Relaxed crystal structures

Sc2O3 (C2/m), no spin, relaxed in r2SCAN:
{"group": "C2/m", "cell": {"a": 11.823, "b": 3.152, "c": 6.757, "beta": 107.19}, "sites": [["Sc", "4i", 0.1384, 0, 0.8222], ["Sc", "4i", 0.6464, 0, 0.3258], ["O", "4i", 0.2099, 0, 0.1458], ["O", "4i", 0.1581, 0, 0.5242], ["O", "4i", 0.4689, 0, 0.2032]]}
